Relaxed crystal structures

TaNbO4 (Cmmm), relaxed in r2SCAN:
{"group": "Cmmm", "cell": {"a": 7.002, "b": 6.993, "c": 2.882}, "sites": [["Ta", "2a", 0, 0, 0], ["Nb", "2c", 0.5, 0, 0.5], ["O", "4g", 0.284, 0, 0], ["O", "4j", 0, 0.21, 0.5]]}

Nb8Re2O7 (P4/mmm), relaxed in r2SCAN:
{"group": "P4/mmm", "cell": {"a": 4.25, "c": 12.092}, "sites": [["Nb", "2f", 0, 0.5, 0], ["O", "1a", 0, 0, 0], ["Nb", "2h", 0.5, 0.5, 0.1725], ["O", "4i", 0, 0.5, 0.1729], ["Nb", "4i", 0, 0.5, 0.3504], ["O", "2g", 0, 0, 0.3276], ["Re", "1d", 0.5, 0.5, 0.5], ["Re", "1b", 0, 0, 0.5]]}

Ta2Nb8O7 (P4/mmm), relaxed in r2SCAN:
{"group": "P4/mmm", "cell": {"a": 4.263, "c": 12.473}, "sites": [["Nb", "2f", 0, 0.5, 0], ["O", "1a", 0, 0, 0], ["Nb", "2h", 0.5, 0.5, 0.1682], ["O", "4i", 0, 0.5, 0.1669], ["Nb", "4i", 0, 0.5, 0.3381], ["O", "2g", 0, 0, 0.3232], ["Ta", "1d", 0.5, 0.5, 0.5], ["Ta", "1b", 0, 0, 0.5]]}

Ta6Nb4O7 (P4/mmm), relaxed in r2SCAN:
{"group": "P4/mmm", "cell": {"a": 4.253, "c": 12.485}, "sites": [["Nb", "2f", 0, 0.5, 0], ["O", "1a", 0, 0, 0], ["Nb", "2h", 0.5, 0.5, 0.1694], ["O", "4i", 0, 0.5, 0.1673], ["Ta", "4i", 0, 0.5, 0.3361], ["O", "2g", 0, 0, 0.3191], ["Ta", "1d", 0.5, 0.5, 0.5], ["Ta", "1b", 0, 0, 0.5]]}

Ta6Nb4O7 (P4/mmm), relaxed in PBEsol:
{"group": "P4/mmm", "cell": {"a": 4.228, "c": 12.434}, "sites": [["Nb", "2f", 0, 0.5, 0], ["O", "1a", 0, 0, 0], ["Nb", "2h", 0.5, 0.5, 0.1687], ["O", "4i", 0, 0.5, 0.167], ["Ta", "4i", 0, 0.5, 0.336], ["O", "2g", 0, 0, 0.32], ["Ta", "1d", 0.5, 0.5, 0.5], ["Ta", "1b", 0, 0, 0.5]]}

Ta9Nb4O10 (P4/mmm), relaxed in r2SCAN:
{"group": "P4/mmm", "cell": {"a": 4.218, "c": 16.91}, "sites": [["Ta", "1c", 0.5, 0.5, 0], ["O", "2f", 0, 0.5, 0], ["Nb", "4i", 0, 0.5, 0.1257], ["O", "2g", 0, 0, 0.1266], ["Ta", "2h", 0.5, 0.5, 0.2518], ["O", "4i", 0, 0.5, 0.2502], ["Ta", "4i", 0, 0.5, 0.3762], ["O", "2g", 0, 0, 0.365], ["Ta", "1d", 0.5, 0.5, 0.5], ["Ta", "1b", 0, 0, 0.5]]}

Ta9Nb4O10 (P4/mmm), relaxed in r2SCAN:
{"group": "P4/mmm", "cell": {"a": 4.242, "c": 16.714}, "sites": [["Nb", "1c", 0.5, 0.5, 0], ["O", "2f", 0, 0.5, 0], ["Ta", "4i", 0, 0.5, 0.1254], ["O", "2g", 0, 0, 0.1251], ["Nb", "2h", 0.5, 0.5, 0.25], ["O", "4i", 0, 0.5, 0.2488], ["Ta", "4i", 0, 0.5, 0.3758], ["O", "2g", 0, 0, 0.3638], ["Nb", "1d", 0.5, 0.5, 0.5], ["Ta", "1b", 0, 0, 0.5]]}

Ta6Nb4O7 (I4/mmm), relaxed in r2SCAN:
{"group": "I4/mmm", "cell": {"a": 4.252, "c": 24.967}, "sites": [["Nb", "4c", 0, 0.5, 0], ["O", "2a", 0, 0, 0], ["Nb", "4e", 0, 0, 0.4153], ["O", "8g", 0, 0.5, 0.0837], ["Ta", "8g", 0, 0.5, 0.1682], ["O", "4e", 0, 0, 0.1603], ["Ta", "4e", 0, 0, 0.2533]]}

Ta6Nb4O7 (P4/mmm), relaxed in r2SCAN:
{"group": "P4/mmm", "cell": {"a": 4.22, "c": 25.456}, "sites": [["Nb", "2f", 0, 0.5, 0], ["O", "1a", 0, 0, 0], ["Ta", "2h", 0.5, 0.5, 0.084], ["O", "4i", 0, 0.5, 0.0832], ["Nb", "4i", 0, 0.5, 0.1667], ["O", "2g", 0, 0, 0.1676], ["Nb", "2h", 0.5, 0.5, 0.2508], ["O", "4i", 0, 0.5, 0.2489], ["Ta", "4i", 0, 0.5, 0.3323], ["O", "2g", 0, 0, 0.3251], ["Ta", "2h", 0.5, 0.5, 0.4111], ["Ta", "2g", 0, 0, 0.4187], ["Ta", "2e", 0, 0.5, 0.5], ["O", "1d", 0.5, 0.5, 0.5]]}
